Relaxed structures from a DFT study of these cases:
- Ge in place of one Pt atom 1.0 Å below the Si-terminated PtSi(011) surface; axes b < a < c
- Ge in place of one Pt atom 4.0 Å below the Si-terminated PtSi(011) surface; axes b < a < c

They can include metastable forms, forms that only their symmetry keeps from distorting, and reference structures, such as a clean host or a free molecule. Many lattices were held, and may come from another functional. Learned potentials proposed many of the starting structures, and made any amorphous part.

A slab (1 Ge, 31 Pt and 32 Si atoms), relaxed in rev-vdW-DF2 with the first 20 atoms held:
64
Lattice="8.9815 0 0 -1.863 8.7861 0 0 0 24.9" pbc="T T F"
Si 0.197 2.176 5.5
Si 5.962 3.749 5.5
Si 3.756 6.569 5.5
Si 0.54 8.143 5.5
Pt 2.426 1.629 6.359
Pt 6.959 1.682 6.359
Pt 5.985 6.022 6.359
Pt 1.537 6.075 6.359
Pt -0.69 4.241 6.709
Pt 3.758 4.189 6.709
Pt -1.664 8.582 6.709
Pt 2.869 8.634 6.709
Si 4.755 2.121 7.567
Si 1.539 3.695 7.567
Si -0.667 6.514 7.567
Si 5.098 8.088 7.567
Si 1.659 0.991 8.597
Si 7.425 2.565 8.597
Si 5.218 5.384 8.597
Si 2.002 6.958 8.597
Pt 3.855 0.477 9.505
Pt 8.396 0.526 9.524
Pt 2.986 4.912 9.543
Pt 7.414 4.87 9.505
Pt 5.212 3.029 9.836
Pt 0.726 3.077 9.771
Pt -0.221 7.428 9.785
Pt 4.288 7.486 9.785
Si 2.97 2.555 10.639
Si 0.753 5.349 10.64
Si 6.53 6.968 10.637
Si 6.187 0.958 10.734
Si -0.162 1.43 11.742
Si 6.59 4.238 11.722
Si 1.191 8.645 11.721
Si 3.422 5.826 11.758
Pt -0.155 3.74 12.504
Pt 4.427 3.735 12.647
Pt 3.395 8.149 12.56
Pt -1.017 8.154 12.559
Pt 2.137 1.923 12.832
Pt 1.209 6.282 12.849
Pt 5.693 6.357 12.795
Pt 6.711 1.841 13.051
Si 4.418 1.462 13.74
Si 2.101 4.162 13.709
Si -1.042 5.843 13.688
Si 5.745 8.545 13.964
Si 7.897 3.175 14.831
Si 1.037 0.372 14.896
Si 4.732 4.632 14.937
Si 2.445 7.532 14.862
Pt 1.13 2.656 15.639
Pt 0.204 7.033 15.589
Pt 4.673 7.04 15.579
Pt 3.375 0.875 15.765
Pt 5.762 2.501 15.795
Pt 2.461 5.164 15.809
Pt 6.956 5.261 15.768
Si 6.774 7.836 16.435
Si 5.595 0.236 16.754
Si 3.452 3.118 16.817
Si 0.182 4.805 16.765
Ge 8.233 1.648 17.198

A slab (1 Ge, 31 Pt and 32 Si atoms), relaxed in rev-vdW-DF2 with the first 20 atoms held:
64
Lattice="8.9815 0 0 -1.863 8.7861 0 0 0 24.9" pbc="T T F"
Si 0.197 2.176 5.5
Si 5.962 3.749 5.5
Si 3.756 6.569 5.5
Si 0.54 8.143 5.5
Pt 2.426 1.629 6.359
Pt 6.959 1.682 6.359
Pt 5.985 6.022 6.359
Pt 1.537 6.075 6.359
Pt -0.69 4.241 6.709
Pt 3.758 4.189 6.709
Pt -1.664 8.582 6.709
Pt 2.869 8.634 6.709
Si 4.755 2.121 7.567
Si 1.539 3.695 7.567
Si -0.667 6.514 7.567
Si 5.098 8.088 7.567
Si 1.659 0.991 8.597
Si 7.425 2.565 8.597
Si 5.218 5.384 8.597
Si 2.002 6.958 8.597
Pt 3.861 0.458 9.527
Pt 8.39 0.516 9.519
Pt 2.957 4.896 9.472
Pt 7.437 4.857 9.506
Pt 0.725 3.069 9.826
Pt 5.186 3.056 9.794
Pt -0.226 7.43 9.813
Pt 4.274 7.448 9.815
Si 6.167 0.95 10.648
Si 2.977 2.564 10.647
Si 0.751 5.346 10.649
Si 6.535 6.952 10.614
Si -0.104 1.426 11.745
Si 6.699 4.086 11.683
Si 3.361 5.84 11.682
Si 1.223 8.662 11.754
Pt -0.092 3.663 12.702
Pt 4.461 3.913 12.705
Pt 3.436 8.123 12.654
Pt -0.986 8.238 12.71
Pt 6.64 1.877 12.838
Pt 1.223 6.304 12.82
Pt 2.264 1.96 12.859
Ge 5.862 6.263 12.857
Si 4.452 1.489 13.786
Si 2.157 4.211 13.784
Si -0.916 5.827 13.836
Si 5.714 8.569 13.823
Si 1.27 0.322 14.988
Si 8.044 3.13 15
Si 2.632 7.533 14.957
Si 4.814 4.698 15.087
Pt 5.775 2.569 15.679
Pt 1.35 2.655 15.671
Pt 0.354 6.974 15.67
Pt 4.902 7.055 15.766
Pt 3.526 0.837 15.872
Pt 8.001 0.823 15.907
Pt 2.573 5.235 15.893
Pt 7.086 5.215 15.932
Si 5.743 0.317 16.85
Si 3.544 3.116 16.867
Si 0.359 4.694 16.864
Si 7.158 7.522 16.867
